Relaxed crystal structures

GdCuAl3 (I4mm), relaxed in r2SCAN:
{"group": "I4mm", "cell": {"a": 4.148, "c": 10.612}, "sites": [["Gd", "2a", 0, 0, 0], ["Cu", "2a", 0, 0, 0.3717], ["Al", "2a", 0, 0, 0.5926], ["Al", "4b", 0, 0.5, 0.2518]]}

GdMn2GeSi (I4mm), relaxed in r2SCAN:
{"group": "I4mm", "cell": {"a": 4.079, "c": 10.613}, "sites": [["Gd", "2a", 0, 0, 0], ["Si", "2a", 0, 0, 0.3841], ["Ge", "2a", 0, 0, 0.6159], ["Mn", "4b", 0, 0.5, 0.2547]]}

GdCr2GeSi (I4mm), relaxed in r2SCAN:
{"group": "I4mm", "cell": {"a": 4.039, "c": 10.874}, "sites": [["Gd", "2a", 0, 0, 0], ["Si", "2a", 0, 0, 0.3873], ["Ge", "2a", 0, 0, 0.6118], ["Cr", "4b", 0, 0.5, 0.2539]]}

GdCr2Si2 (I4/mmm), relaxed in r2SCAN:
{"group": "I4/mmm", "cell": {"a": 4.008, "c": 10.713}, "sites": [["Gd", "2a", 0, 0, 0], ["Cr", "4d", 0, 0.5, 0.25], ["Si", "4e", 0, 0, 0.3881]]}

GdCr2Ge2 (I4/mmm), relaxed in r2SCAN:
{"group": "I4/mmm", "cell": {"a": 4.073, "c": 11.038}, "sites": [["Gd", "2a", 0, 0, 0], ["Cr", "4d", 0, 0.5, 0.25], ["Ge", "4e", 0, 0, 0.3873]]}

GdAuAl3 (I4mm), relaxed in r2SCAN:
{"group": "I4mm", "cell": {"a": 4.223, "c": 11.011}, "sites": [["Gd", "2a", 0, 0, 0], ["Au", "2a", 0, 0, 0.3669], ["Al", "2a", 0, 0, 0.5894], ["Al", "4b", 0, 0.5, 0.2381]]}

GdAgAl3 (I4mm), relaxed in r2SCAN:
{"group": "I4mm", "cell": {"a": 4.203, "c": 11.207}, "sites": [["Gd", "2a", 0, 0, 0], ["Ag", "2a", 0, 0, 0.3691], ["Al", "2a", 0, 0, 0.5901], ["Al", "4b", 0, 0.5, 0.236]]}

GdCdAl3 (I4mm), relaxed in r2SCAN:
{"group": "I4mm", "cell": {"a": 4.246, "c": 11.514}, "sites": [["Gd", "2a", 0, 0, 0], ["Cd", "2a", 0, 0, 0.3772], ["Al", "2a", 0, 0, 0.5982], ["Al", "4b", 0, 0.5, 0.233]]}

GdGaAl3 (I4mm), relaxed in r2SCAN:
{"group": "I4mm", "cell": {"a": 4.185, "c": 11.113}, "sites": [["Gd", "2a", 0, 0, 0], ["Ga", "2a", 0, 0, 0.3916], ["Al", "2a", 0, 0, 0.6125], ["Al", "4b", 0, 0.5, 0.2532]]}

GdCr2GeAs (I4mm), relaxed in r2SCAN:
{"group": "I4mm", "cell": {"a": 4.077, "c": 10.885}, "sites": [["Gd", "2a", 0, 0, 0], ["As", "2a", 0, 0, 0.3773], ["Ge", "2a", 0, 0, 0.6193], ["Cr", "4b", 0, 0.5, 0.2479]]}

GdCr2GaGe (I4mm), relaxed in r2SCAN:
{"group": "I4mm", "cell": {"a": 4.042, "c": 11.397}, "sites": [["Gd", "2a", 0, 0, 0], ["Ga", "2a", 0, 0, 0.3881], ["Ge", "2a", 0, 0, 0.6043], ["Cr", "4b", 0, 0.5, 0.2458]]}
